Relaxed structures from a DFT study of interstitial H in amorphous Ga-Zn oxide (Ga:Zn = 1:5)

They can include metastable forms and reference structures, such as a clean host or a free molecule. Learned potentials proposed many of the starting structures, and made any amorphous part.

A periodic cell (Ga12HO78Zn60, charge +1), relaxed in r2SCAN:
151
Lattice="12.4633 0 0 0 12.4633 0 0 0 12.4633" pbc="T T T"
O 7.222 3.281 0.132
O 2.097 4.338 0.058
O 7.261 6.93 0.534
O 6.412 0.053 0.674
O 2.941 11.82 0.817
O 0.203 9.139 0.916
O 5.165 9.578 0.887
Zn 0.433 4.91 0.957
O 3.262 6.853 0.977
Zn 11.939 7.312 1.048
Zn 2.599 2.695 1.065
Zn 7.209 8.953 1.124
O 4.506 2.684 1.236
O 11.811 3.367 1.179
O 10.049 7.883 1.237
Zn 10.724 9.805 1.156
Zn 7.391 1.631 1.298
Zn 9.892 3.785 1.398
Zn 4.835 11.551 1.403
Zn 10.276 0.357 1.518
Ga 4.276 8.211 1.732
Zn 1.668 0.181 2.023
O 12.178 0.562 1.964
O 9.243 1.941 1.996
Zn 6.675 5.988 2.126
Zn 1.481 9.54 2.2
O 0.462 6.282 2.428
O 10.396 11.069 2.583
Zn 2.386 6.371 2.726
O 1.894 2.03 2.766
Zn 12.397 2.364 2.754
O 10.005 5.113 2.824
O 5.569 7.538 2.84
O 2.879 8.503 2.929
O 7.848 9.313 2.909
Zn 4.485 3.608 2.962
Zn 9.573 7.005 2.996
O 6.966 1.923 3.274
H 6.691 2.869 3.331
O 6.132 4.627 3.319
O 1.316 11.086 3.28
O 4.725 11.603 3.349
Zn 11.992 11.833 3.546
O 3.192 4.964 3.843
Zn 9.496 9.796 3.778
Zn 5.469 0.842 3.949
Zn 8.959 2.02 3.991
O 7.909 6.667 4.015
Ga 6.874 8.18 3.993
O 11.13 2.682 4.146
O 10.73 8.103 4.211
Zn 12.266 6.887 4.252
Zn 2.961 11.266 4.257
Ga 10.498 4.409 4.448
Zn 2.62 2.022 4.58
O 4.522 2.435 4.584
Zn 3.223 8.127 4.847
Zn 7.44 4.983 4.895
Zn 4.801 5.404 4.912
Zn 5.498 10.638 5.044
O 1.619 6.954 5.05
O 8.897 3.773 5.205
O 11.926 0.175 5.341
Zn 1.714 4.93 5.336
O 2.574 0.27 5.487
O 11.701 5.354 5.468
O 3.688 9.904 5.458
O 4.727 7.178 5.592
O 6.707 9.147 5.594
O 8.936 0.974 5.701
O 1.391 3.047 5.718
O 9.647 10.26 5.677
O 5.819 12.438 5.699
Zn 12.036 2.21 5.811
Zn 10.183 12.047 5.802
Zn 10.608 8.487 6.147
O 6.036 4.572 6.235
Zn 5.518 2.75 6.398
Zn 0.954 12.256 6.484
Zn 4.129 0.324 6.672
Zn 7.388 0.304 6.774
Ga 5.824 7.934 6.823
Zn 9.069 2.679 6.895
Zn 1.328 7.194 6.979
Zn 8.274 9.749 7.029
O 11.007 3.022 7.321
O 12.101 8.106 7.273
Zn 3.199 9.897 7.341
O 1.469 5.27 7.449
O 4.077 2.089 7.522
O 7.221 2.143 7.538
Zn 2.14 2.573 7.48
Zn 11.843 4.896 7.455
O 7.045 6.828 7.584
O 1.379 10.848 7.712
O 9.389 8.359 7.777
O 7.276 11.141 7.856
O 0.927 1.15 8.001
O 4.101 11.488 8.065
Zn 6.14 5.21 8.152
O 2.458 8.274 8.154
O 5.202 8.983 8.201
O 4.359 5.811 8.463
Zn 0.688 9.289 8.484
Ga 5.668 10.756 8.667
Zn 11.807 1.981 8.841
Ga 2.737 5.133 8.815
Zn 10.861 7.678 8.926
Zn 8.202 7.159 8.995
Zn 2.008 12.135 8.985
O 11.485 5.787 9.166
Zn 3.981 7.625 9.207
O 2.52 3.382 9.335
O 10.686 0.461 9.358
Zn 7.015 1.939 9.447
Zn 4.017 2.005 9.489
O 8.818 2.821 10.001
O 7.271 5.336 10.029
O 12.398 8.499 10.051
O 3.132 0.493 10.24
O 2.348 6.146 10.371
Zn 0.505 6.677 10.392
O 7.815 0.351 10.455
Ga 9.448 1.166 10.522
O 5.52 2.472 10.515
O 12.033 3.051 10.534
O 9.272 7.612 10.507
O 5.603 10.955 10.502
Zn 11.086 4.751 10.81
Zn 11.491 11.937 10.804
Zn 1.481 3.236 10.926
O 4.814 7.633 10.94
O 0.91 11.418 10.929
Ga 8.11 4.076 11.138
Zn 9.243 9.393 11.126
Zn 6.184 6.346 11.351
Zn 5.342 9.329 11.409
Zn 0.211 9.666 11.522
Ga 6.939 11.696 11.584
Ga 2.246 0.024 11.727
O 10.736 10.366 11.723
O 4.895 4.983 11.908
Ga 3.249 5.759 11.976
O 12.111 6.067 12.022
O 7.665 10.002 11.999
O 10.459 0.801 12.054
O 9.54 4.809 12.087
O 1.476 1.656 12.236
Ga 5.407 3.244 12.186
Zn 11.977 1.992 12.291
Zn 9.158 6.752 12.319

A periodic cell (Ga12HO78Zn60, charge +1), relaxed in HSE06:
151
Lattice="12.4633 0 0 0 12.4633 0 0 0 12.4633" pbc="T T T"
O 7.207 3.287 0.123
O 2.094 4.344 0.057
O 7.257 6.94 0.536
O 6.401 0.059 0.671
O 2.935 11.826 0.806
Zn 0.426 4.913 0.946
O 0.221 9.139 0.904
O 5.149 9.574 0.888
O 3.273 6.846 0.979
Zn 11.948 7.318 1.04
Zn 2.595 2.701 1.06
Zn 7.206 8.963 1.127
Zn 10.735 9.797 1.149
O 4.499 2.704 1.225
O 11.81 3.368 1.179
O 10.058 7.879 1.234
Zn 7.378 1.642 1.299
Zn 9.894 3.785 1.406
Zn 4.83 11.557 1.407
Zn 10.28 0.36 1.521
Ga 4.276 8.203 1.737
Zn 1.665 0.189 2.018
O 12.178 0.564 1.969
O 9.235 1.934 2
Zn 6.682 6.006 2.145
Zn 1.491 9.545 2.195
O 0.463 6.28 2.421
O 10.412 11.062 2.579
Zn 2.384 6.368 2.725
O 1.897 2.032 2.763
Zn 12.396 2.363 2.75
O 10.003 5.108 2.835
O 5.578 7.558 2.842
O 2.879 8.491 2.924
O 7.86 9.315 2.913
Zn 4.493 3.603 2.965
Zn 9.584 7.003 2.998
O 6.962 1.932 3.274
H 6.688 2.873 3.337
O 6.13 4.63 3.325
O 1.331 11.09 3.27
O 4.729 11.604 3.351
Zn 12.004 11.827 3.542
O 3.193 4.961 3.844
Zn 9.51 9.802 3.78
Zn 5.478 0.838 3.961
Zn 8.951 2.018 3.995
O 7.904 6.665 3.998
Ga 6.89 8.186 3.989
O 11.137 2.685 4.15
Zn 12.271 6.873 4.25
O 10.737 8.099 4.21
Zn 2.969 11.265 4.262
Ga 10.497 4.401 4.452
Zn 2.621 2.016 4.581
O 4.521 2.427 4.58
Zn 3.232 8.126 4.847
Zn 7.442 4.981 4.897
Zn 4.809 5.407 4.901
O 1.625 6.95 5.047
Zn 5.495 10.638 5.054
O 8.897 3.77 5.201
O 11.93 0.169 5.34
Zn 1.732 4.925 5.34
O 2.583 0.266 5.492
O 11.686 5.356 5.468
O 3.687 9.902 5.461
O 4.734 7.175 5.593
O 6.711 9.142 5.586
O 8.938 0.966 5.705
O 1.395 3.043 5.721
O 9.663 10.262 5.681
O 5.826 12.436 5.704
Zn 12.036 2.214 5.815
Zn 10.194 12.05 5.822
Zn 10.615 8.483 6.146
O 6.032 4.561 6.229
Zn 5.511 2.743 6.398
Zn 0.963 12.257 6.479
Zn 4.134 0.311 6.688
Zn 7.389 0.3 6.785
Ga 5.841 7.927 6.811
Zn 9.057 2.675 6.886
Zn 1.337 7.187 6.973
Zn 8.295 9.744 7.027
O 10.997 3.028 7.319
O 12.11 8.101 7.265
Zn 3.199 9.922 7.349
O 4.071 2.08 7.521
O 7.218 2.134 7.55
Zn 2.137 2.56 7.483
Zn 11.835 4.903 7.452
O 1.472 5.267 7.451
O 7.059 6.814 7.561
O 1.378 10.856 7.718
O 9.396 8.343 7.773
O 7.303 11.13 7.865
O 0.894 1.158 7.996
Zn 6.127 5.222 8.132
O 2.472 8.281 8.133
O 4.154 11.464 8.058
O 5.247 8.957 8.208
O 4.348 5.802 8.463
Zn 0.703 9.274 8.461
Ga 5.7 10.729 8.666
Zn 11.775 1.991 8.843
Ga 2.732 5.126 8.819
Zn 10.871 7.687 8.925
Zn 8.214 7.134 8.985
Zn 1.893 12.154 9.026
O 11.476 5.791 9.165
Zn 3.993 7.621 9.183
O 2.515 3.379 9.333
O 10.666 0.467 9.367
Zn 7.013 1.936 9.464
Zn 4.004 1.986 9.489
O 8.806 2.823 10.024
O 7.273 5.353 10.044
O 12.413 8.506 10.042
O 3.118 0.469 10.221
O 2.333 6.128 10.37
Zn 0.497 6.681 10.389
O 7.812 0.352 10.475
Ga 9.437 1.171 10.535
O 5.504 2.474 10.512
O 12.03 3.058 10.537
O 9.267 7.626 10.505
O 5.635 10.926 10.501
Zn 11.079 4.758 10.811
Zn 11.463 11.936 10.813
Zn 1.476 3.249 10.925
O 4.781 7.633 10.94
O 0.897 11.442 10.919
Ga 8.103 4.089 11.146
Zn 9.236 9.404 11.12
Zn 6.167 6.357 11.363
Zn 5.263 9.337 11.418
Zn 0.215 9.676 11.511
Ga 6.943 11.69 11.597
Ga 2.249 0.031 11.722
O 10.745 10.356 11.719
O 4.882 4.984 11.894
Ga 3.245 5.765 11.97
O 12.109 6.068 12.017
O 7.709 10.038 12.044
O 10.46 0.806 12.055
O 9.533 4.813 12.09
O 1.48 1.658 12.227
Ga 5.398 3.253 12.175
Zn 11.979 2.001 12.288
Zn 9.151 6.761 12.312

A periodic cell (Ga12HO78Zn60, charge -1), relaxed in r2SCAN:
151
Lattice="12.4633 0 0 0 12.4633 0 0 0 12.4633" pbc="T T T"
O 7.249 3.177 0.022
O 2.175 4.417 0.113
O 6.262 0.091 0.57
O 2.898 11.821 0.841
Zn 0.466 4.956 0.937
O 0.159 9.165 0.94
O 5.16 9.597 0.879
O 3.276 6.865 1.033
Zn 11.848 7.342 1.011
O 11.808 3.419 1.148
Zn 7.237 9.175 1.14
Zn 10.622 9.865 1.076
O 4.592 2.62 1.186
Zn 2.691 2.832 1.178
H 7.864 5.814 1.188
O 9.955 7.903 1.19
Zn 7.362 1.566 1.267
Zn 9.874 3.854 1.375
Zn 4.792 11.536 1.386
Zn 10.252 0.44 1.537
Ga 4.316 8.216 1.763
O 12.173 0.605 1.945
O 9.213 2.02 1.982
Zn 1.669 0.211 2.058
Zn 1.477 9.492 2.21
Zn 6.796 5.887 2.3
O 0.46 6.354 2.38
O 10.385 11.109 2.551
Zn 12.414 2.418 2.726
Zn 2.399 6.296 2.717
O 5.709 7.514 2.724
O 1.908 2.044 2.778
O 10.084 5.131 2.836
Zn 5.347 3.062 2.932
Zn 9.527 6.981 2.961
O 2.941 8.564 2.956
O 7.855 9.318 2.953
O 6.87 1.724 3.155
O 1.294 11.076 3.269
O 4.696 11.458 3.354
O 6.011 4.723 3.538
Zn 11.984 11.848 3.512
Zn 9.536 9.799 3.741
Zn 8.651 2.058 3.942
Zn 5.56 0.625 3.988
O 2.934 4.982 4.004
Ga 6.9 8.14 3.999
O 11.192 2.693 4.148
O 7.95 6.651 4.147
Zn 12.247 6.899 4.182
O 10.704 8.102 4.165
Zn 2.929 11.223 4.273
Ga 10.495 4.371 4.446
Zn 2.685 2.09 4.573
O 4.596 2.287 4.619
Zn 4.633 5.261 4.889
Zn 3.167 8.086 4.876
Zn 7.369 4.989 5.054
O 1.493 7.114 5.091
Zn 5.441 10.51 5.058
O 8.867 3.758 5.185
O 11.928 0.149 5.335
Zn 1.542 4.936 5.373
O 2.596 0.259 5.493
O 11.719 5.336 5.46
O 4.712 7.109 5.524
O 3.631 9.865 5.511
O 8.88 0.959 5.649
O 6.683 9.07 5.613
O 9.662 10.265 5.639
Zn 10.158 12.066 5.728
O 5.828 12.28 5.748
Zn 12.04 2.181 5.805
O 1.388 2.983 5.762
Zn 10.608 8.453 6.097
O 5.933 4.497 6.309
Zn 5.512 2.648 6.39
Zn 0.973 12.262 6.475
Zn 4.135 0.212 6.713
Zn 7.399 0.22 6.793
Ga 5.801 7.797 6.797
Zn 9.062 2.628 6.855
Zn 8.27 9.682 6.934
Zn 1.258 7.216 6.998
O 10.984 3.007 7.311
O 12.054 8.167 7.313
O 1.408 5.285 7.446
Zn 3.204 9.918 7.401
O 4.067 1.986 7.533
O 7.221 2.073 7.51
Zn 2.144 2.489 7.481
Zn 11.796 4.885 7.464
O 7.053 6.7 7.523
O 9.363 8.276 7.656
O 1.404 10.877 7.74
O 7.365 11.06 7.877
O 0.869 1.124 8.034
O 2.433 8.284 8.141
O 4.248 11.388 8.125
Zn 6.101 5.128 8.183
O 5.274 8.825 8.237
O 4.317 5.785 8.454
Zn 0.684 9.323 8.489
Ga 5.782 10.591 8.693
Ga 2.699 5.077 8.78
Zn 11.786 2.027 8.874
Zn 8.212 7.144 8.913
Zn 10.842 7.726 8.934
O 11.441 5.801 9.147
Zn 1.815 12.159 9.107
Zn 3.912 7.599 9.173
O 2.492 3.326 9.315
O 10.672 0.487 9.367
Zn 6.999 1.946 9.417
Zn 3.976 1.93 9.49
O 8.833 2.836 9.942
O 7.248 5.304 9.969
O 12.46 8.513 10.061
O 3.159 0.393 10.249
O 7.775 0.389 10.438
O 5.487 2.543 10.416
O 2.246 5.985 10.359
Zn 0.478 6.678 10.366
O 9.331 7.684 10.381
Ga 9.421 1.185 10.523
O 12.069 3.108 10.542
O 5.927 10.582 10.532
Zn 11.068 4.791 10.816
Zn 11.431 11.938 10.822
O 0.886 11.492 10.95
Zn 1.524 3.367 10.985
O 4.462 7.464 10.999
Ga 8.116 4.072 11.096
Zn 6.124 6.333 11.227
Zn 9.144 9.386 11.165
Zn 5.505 8.987 11.482
Zn 0.233 9.683 11.54
O 10.782 10.311 11.636
Ga 6.995 11.683 11.606
Ga 2.247 0.089 11.77
O 4.937 4.981 11.937
Ga 3.337 5.906 11.923
O 9.5 4.892 12.029
O 12.105 6.088 12.013
O 10.457 0.851 12.053
Ga 5.428 3.225 12.129
O 7.112 7.767 12.145
O 1.539 1.743 12.259
Zn 12.019 2.016 12.284
Zn 8.918 6.845 12.266
O 8.124 10.431 12.37

A periodic cell (Ga12HO78Zn60, charge -1), relaxed in HSE06:
151
Lattice="12.4633 0 0 0 12.4633 0 0 0 12.4633" pbc="T T T"
O 7.243 3.184 0.018
O 2.172 4.415 0.108
O 6.26 0.083 0.565
O 2.895 11.828 0.827
Zn 0.462 4.954 0.927
O 0.179 9.156 0.932
O 5.15 9.59 0.882
O 3.292 6.853 1.028
Zn 11.859 7.34 1.008
O 11.804 3.419 1.149
Zn 7.236 9.178 1.143
Zn 10.647 9.849 1.086
O 4.598 2.635 1.18
Zn 2.698 2.83 1.169
H 7.886 5.792 1.198
O 9.968 7.9 1.191
Zn 7.35 1.569 1.265
Zn 9.871 3.853 1.384
Zn 4.786 11.53 1.382
Zn 10.261 0.439 1.54
Ga 4.321 8.204 1.762
Zn 1.665 0.218 2.045
O 12.174 0.605 1.955
O 9.208 2.008 1.986
Zn 1.491 9.501 2.207
Zn 6.792 5.899 2.302
O 0.458 6.346 2.378
O 10.4 11.099 2.555
Zn 12.417 2.417 2.721
Zn 2.394 6.306 2.716
O 5.717 7.526 2.726
O 1.913 2.046 2.771
O 10.084 5.125 2.847
Zn 5.35 3.062 2.938
O 2.938 8.536 2.946
Zn 9.532 6.976 2.964
O 7.865 9.315 2.955
O 6.861 1.718 3.151
O 1.309 11.081 3.259
O 4.697 11.46 3.352
O 6.016 4.724 3.535
Zn 11.998 11.844 3.514
Zn 9.543 9.8 3.748
Zn 8.636 2.048 3.942
Zn 5.556 0.624 3.996
O 2.936 4.998 4.009
Ga 6.912 8.143 3.997
O 7.949 6.654 4.146
O 11.213 2.702 4.154
Zn 12.246 6.889 4.184
O 10.706 8.098 4.169
Zn 2.935 11.23 4.277
Ga 10.496 4.363 4.45
Zn 2.683 2.086 4.571
O 4.594 2.283 4.618
Zn 4.643 5.274 4.88
Zn 3.168 8.087 4.876
Zn 7.371 4.986 5.047
O 1.49 7.118 5.093
Zn 5.436 10.512 5.063
O 8.867 3.75 5.176
O 11.929 0.143 5.339
Zn 1.553 4.939 5.38
O 2.597 0.258 5.498
O 11.706 5.337 5.463
O 4.715 7.116 5.525
O 3.627 9.866 5.51
O 6.683 9.07 5.604
O 9.665 10.267 5.646
O 8.878 0.948 5.652
Zn 10.166 12.067 5.748
Zn 12.049 2.189 5.81
O 1.398 2.986 5.766
O 5.827 12.279 5.75
Zn 10.606 8.456 6.101
O 5.936 4.496 6.306
Zn 5.505 2.653 6.394
Zn 0.975 12.262 6.478
Zn 4.137 0.21 6.72
Zn 7.392 0.219 6.799
Zn 9.054 2.623 6.842
Ga 5.806 7.803 6.787
Zn 8.275 9.683 6.937
Zn 1.254 7.216 6.996
O 10.977 3.009 7.311
O 12.054 8.17 7.312
Zn 3.197 9.929 7.401
O 4.066 1.982 7.534
O 7.219 2.067 7.519
Zn 2.146 2.484 7.486
Zn 11.789 4.89 7.463
O 1.406 5.287 7.451
O 7.05 6.707 7.519
O 9.361 8.272 7.661
O 1.399 10.882 7.747
O 7.364 11.054 7.881
O 0.855 1.132 8.029
O 2.433 8.288 8.135
O 4.259 11.38 8.122
Zn 6.089 5.146 8.172
O 5.281 8.822 8.228
O 4.305 5.784 8.452
Zn 0.689 9.314 8.478
Ga 5.784 10.582 8.692
Ga 2.691 5.083 8.786
Zn 11.766 2.024 8.872
Zn 8.219 7.131 8.911
Zn 10.844 7.733 8.937
O 11.437 5.807 9.147
Zn 1.779 12.171 9.114
Zn 3.918 7.601 9.162
O 2.494 3.334 9.313
O 10.661 0.483 9.375
Zn 7.006 1.94 9.429
Zn 3.975 1.933 9.491
O 8.828 2.83 9.962
O 7.252 5.309 9.974
O -0.001 8.521 10.06
O 3.144 0.398 10.238
O 7.78 0.383 10.448
O 5.487 2.533 10.421
O 2.242 5.987 10.361
Zn 0.473 6.685 10.366
O 9.324 7.695 10.383
Ga 9.418 1.182 10.533
O 12.069 3.109 10.539
O 5.924 10.577 10.527
Zn 11.068 4.794 10.814
Zn 11.42 11.937 10.833
O 0.879 11.503 10.95
Zn 1.523 3.363 10.98
O 4.459 7.469 10.992
Ga 8.114 4.078 11.099
Zn 6.115 6.333 11.229
Zn 9.149 9.399 11.162
Zn 5.507 8.984 11.49
Zn 0.235 9.691 11.536
O 10.784 10.312 11.649
Ga 6.984 11.678 11.602
Ga 2.248 0.091 11.76
O 4.927 4.976 11.919
Ga 3.335 5.904 11.917
O 9.498 4.891 12.024
O 12.106 6.086 12.009
O 10.462 0.852 12.053
Ga 5.429 3.231 12.123
O 7.105 7.757 12.16
O 1.539 1.738 12.255
Zn 12.018 2.03 12.279
Zn 8.924 6.851 12.262
O 8.108 10.427 12.359

A periodic cell (Ga12HO78Zn60, charge +1), relaxed in r2SCAN:
151
Lattice="12.4633 0 0 0 12.4633 0 0 0 12.4633" pbc="T T T"
O 7.256 3.273 0.078
O 2.223 4.406 0.083
O 7.2 7.033 0.245
O 6.364 0.08 0.616
O 5.065 9.678 0.811
Zn 0.51 4.939 0.946
O 2.928 11.873 0.872
O 3.275 6.923 1.008
O 0.149 9.154 0.956
Zn 11.884 7.308 1.075
Zn 10.633 9.813 1.145
O 4.593 2.633 1.18
Zn 2.685 2.809 1.195
O 11.843 3.424 1.189
O 10.008 7.87 1.205
Zn 7.166 8.899 1.151
Zn 7.424 1.586 1.292
Zn 9.918 3.844 1.422
Zn 5.968 6 1.402
Zn 4.825 11.628 1.413
Zn 10.257 0.42 1.564
Ga 4.172 8.385 1.744
O 12.168 0.61 1.983
O 9.245 2.024 2.006
Zn 1.662 0.232 2.081
Zn 1.378 9.55 2.281
O 0.485 6.312 2.417
O 5.635 7.631 2.54
O 10.358 11.09 2.588
Zn 2.408 6.353 2.74
O 1.894 2.071 2.805
Zn 12.389 2.419 2.787
O 9.997 5.172 2.846
Zn 5.395 3.038 2.921
O 7.939 8.979 2.943
O 5.973 4.897 3.013
Zn 9.389 7.03 3.021
O 2.842 8.566 2.983
O 6.922 1.786 3.195
O 1.302 11.123 3.326
H 6.835 5.187 3.396
O 4.752 11.479 3.373
Zn 11.964 11.858 3.549
Zn 9.468 9.78 3.776
Zn 5.621 0.649 4.014
Zn 8.729 2.1 3.989
O 3.043 5.038 3.988
Ga 6.745 7.954 4
O 11.108 2.735 4.167
O 7.814 6.488 4.204
Zn 12.255 6.892 4.214
O 10.689 8.062 4.197
Zn 2.978 11.235 4.281
Ga 10.461 4.446 4.47
Zn 2.712 2.087 4.581
O 4.628 2.345 4.595
Zn 4.729 5.243 4.837
Zn 3.233 8.051 4.881
O 1.555 7.085 5.112
Zn 5.512 10.525 5.081
O 11.937 0.212 5.348
O 4.987 7.18 5.296
O 8.892 3.879 5.353
Zn 1.63 4.956 5.375
O 2.633 0.267 5.508
O 11.732 5.356 5.477
O 3.696 9.833 5.481
O 6.787 9.091 5.576
O 9.709 10.288 5.65
O 8.906 1.009 5.692
Zn 7.642 5.314 5.717
Zn 12.041 2.247 5.802
O 1.417 3.019 5.755
Zn 10.177 12.1 5.757
O 5.859 12.311 5.772
Zn 10.638 8.467 6.105
O 5.909 4.492 6.212
Zn 5.551 2.626 6.388
Zn 0.983 12.31 6.478
Zn 4.157 0.221 6.741
Ga 5.944 7.816 6.743
Zn 7.428 0.262 6.825
Zn 9.105 2.648 6.924
Zn 8.323 9.721 6.937
Zn 1.261 7.234 7.014
O 7.17 6.535 7.338
O 12.069 8.185 7.334
Zn 3.128 9.957 7.322
O 11.028 3.025 7.353
O 4.097 1.999 7.55
Zn 2.17 2.517 7.485
Zn 11.829 4.897 7.477
O 1.438 5.31 7.464
O 7.218 2.116 7.557
O 9.36 8.258 7.676
O 1.383 10.899 7.742
O 7.412 11.089 7.889
O 0.908 1.151 8.05
O 2.476 8.314 8.133
O 4.264 11.312 8.068
Zn 6.065 5.07 8.167
O 5.516 8.727 8.272
O 4.342 5.811 8.42
Zn 0.685 9.344 8.519
Ga 5.819 10.579 8.64
Ga 2.716 5.113 8.798
Zn 8.251 7.056 8.846
Zn 11.805 2.015 8.889
Zn 10.853 7.714 8.943
Zn 3.977 7.635 9.118
Zn 1.815 12.174 9.117
O 11.477 5.813 9.176
O 2.528 3.367 9.332
O 10.678 0.489 9.394
Zn 3.997 1.95 9.511
Zn 6.994 1.939 9.47
O 7.261 5.314 9.913
O 8.815 2.829 9.97
O 12.436 8.528 10.082
O 3.17 0.412 10.252
O 5.483 2.7 10.417
O 2.341 6.096 10.365
Zn 0.514 6.699 10.397
O 9.247 7.635 10.408
O 7.778 0.383 10.502
O 5.779 10.747 10.48
Ga 9.428 1.182 10.55
O 12.083 3.083 10.571
Zn 11.123 4.771 10.833
O 4.62 7.54 10.944
Zn 11.452 11.962 10.857
Zn 1.536 3.303 10.979
O 0.899 11.489 10.973
Ga 8.135 4.092 11.107
Zn 6.196 6.426 11.094
Zn 9.22 9.375 11.135
Zn 5.139 9.266 11.406
Zn 0.205 9.698 11.568
Ga 6.984 11.63 11.619
O 10.74 10.357 11.705
Ga 2.266 0.093 11.783
Ga 3.324 5.891 11.959
O 12.146 6.081 12.03
O 10.457 0.851 12.085
O 9.538 4.853 12.054
Ga 5.447 3.271 12.161
O 5.047 5.126 12.2
O 7.858 10.104 12.229
O 1.543 1.739 12.281
Zn 12.018 2.012 12.33
Zn 9.132 6.788 12.266

A periodic cell (Ga12HO78Zn60, charge +1), relaxed in HSE06:
151
Lattice="12.4633 0 0 0 12.4633 0 0 0 12.4633" pbc="T T T"
O 7.253 3.278 0.071
O 2.218 4.4 0.087
O 7.196 7.027 0.245
O 6.364 0.073 0.614
O 5.033 9.677 0.807
Zn 0.503 4.936 0.941
O 2.922 11.883 0.859
O 3.306 6.898 1.015
O 0.163 9.148 0.951
Zn 11.89 7.307 1.067
Zn 10.647 9.799 1.146
O 4.602 2.648 1.177
Zn 2.695 2.799 1.186
O 11.838 3.422 1.189
O 10.013 7.862 1.201
Zn 7.172 8.889 1.156
Zn 7.413 1.589 1.293
Zn 9.916 3.839 1.434
Zn 5.951 6.006 1.396
Zn 4.817 11.624 1.41
Zn 10.267 0.42 1.567
Ga 4.175 8.375 1.743
O 12.169 0.609 1.994
O 9.24 2.01 2.013
Zn 1.658 0.235 2.072
Zn 1.387 9.55 2.281
O 0.483 6.308 2.413
O 5.654 7.657 2.531
O 10.374 11.08 2.589
Zn 2.401 6.354 2.745
O 1.902 2.069 2.8
Zn 12.395 2.418 2.78
Zn 5.403 3.054 2.924
O 9.996 5.163 2.859
O 7.958 8.975 2.945
O 5.965 4.917 3.015
Zn 9.398 7.023 3.028
O 2.84 8.543 2.971
O 6.913 1.791 3.191
O 1.315 11.123 3.317
H 6.81 5.245 3.404
O 4.752 11.489 3.37
Zn 11.978 11.853 3.552
Zn 9.485 9.78 3.782
Zn 5.612 0.658 4.019
Zn 8.711 2.093 3.991
O 3.038 5.049 4.004
Ga 6.761 7.96 3.992
O 11.131 2.74 4.172
O 7.799 6.477 4.19
Zn 12.256 6.88 4.215
O 10.691 8.057 4.205
Zn 2.983 11.243 4.284
Ga 10.466 4.434 4.475
Zn 2.712 2.088 4.58
O 4.629 2.351 4.593
Zn 4.731 5.261 4.839
Zn 3.232 8.059 4.88
O 1.552 7.093 5.113
Zn 5.508 10.531 5.08
O 8.895 3.875 5.35
O 4.987 7.19 5.294
O 11.941 0.203 5.353
Zn 1.629 4.955 5.385
O 2.636 0.268 5.511
O 11.727 5.353 5.479
O 3.693 9.839 5.479
O 6.789 9.092 5.561
O 8.906 0.999 5.693
Zn 7.641 5.309 5.709
O 9.716 10.292 5.656
Zn 12.049 2.25 5.807
O 1.425 3.017 5.763
Zn 10.187 12.102 5.778
O 5.86 12.314 5.769
Zn 10.642 8.477 6.113
O 5.909 4.496 6.216
Zn 5.543 2.635 6.393
Zn 0.989 12.308 6.481
Zn 4.162 0.219 6.745
Ga 5.956 7.82 6.727
Zn 7.422 0.263 6.826
Zn 9.1 2.641 6.914
Zn 8.331 9.723 6.937
Zn 1.263 7.232 7.011
O 7.174 6.54 7.328
O 12.073 8.186 7.335
Zn 3.129 9.966 7.324
O 11.024 3.025 7.354
Zn 2.172 2.509 7.492
Zn 11.826 4.897 7.48
O 1.438 5.312 7.474
O 4.097 1.994 7.552
O 7.218 2.109 7.564
O 9.362 8.258 7.681
O 1.385 10.9 7.747
O 7.416 11.085 7.888
O 0.896 1.154 8.048
O 2.483 8.315 8.124
O 4.282 11.305 8.06
Zn 6.061 5.09 8.161
O 5.526 8.726 8.253
O 4.333 5.805 8.425
Zn 0.698 9.332 8.509
Ga 5.827 10.571 8.637
Ga 2.711 5.115 8.806
Zn 8.259 7.051 8.842
Zn 11.789 2.01 8.889
Zn 10.861 7.721 8.947
Zn 3.991 7.634 9.102
Zn 1.779 12.181 9.126
O 11.472 5.818 9.177
O 2.53 3.371 9.333
O 10.667 0.485 9.401
Zn 3.993 1.946 9.513
Zn 7.001 1.93 9.48
O 7.261 5.32 9.917
O 8.809 2.823 9.989
O 12.447 8.533 10.082
O 3.156 0.409 10.244
O 5.483 2.68 10.424
O 2.337 6.085 10.375
Zn 0.511 6.702 10.398
O 9.243 7.645 10.409
O 7.786 0.373 10.513
O 5.784 10.745 10.472
Ga 9.426 1.18 10.56
O 12.082 3.085 10.569
Zn 11.12 4.774 10.832
O 4.621 7.554 10.931
Zn 11.435 11.954 10.865
Zn 1.534 3.301 10.977
O 0.888 11.497 10.973
Ga 8.132 4.098 11.106
Zn 6.185 6.43 11.1
Zn 9.207 9.385 11.133
Zn 5.116 9.281 11.408
Zn 0.204 9.702 11.565
Ga 6.976 11.625 11.62
O 10.737 10.348 11.708
Ga 2.262 0.094 11.774
O 9.534 4.851 12.05
Ga 3.317 5.876 11.962
O 12.148 6.078 12.028
O 10.462 0.85 12.085
Ga 5.45 3.272 12.154
O 5.039 5.121 12.185
O 7.84 10.098 12.227
O 1.542 1.735 12.275
Zn 12.017 2.024 12.324
Zn 9.127 6.787 12.26
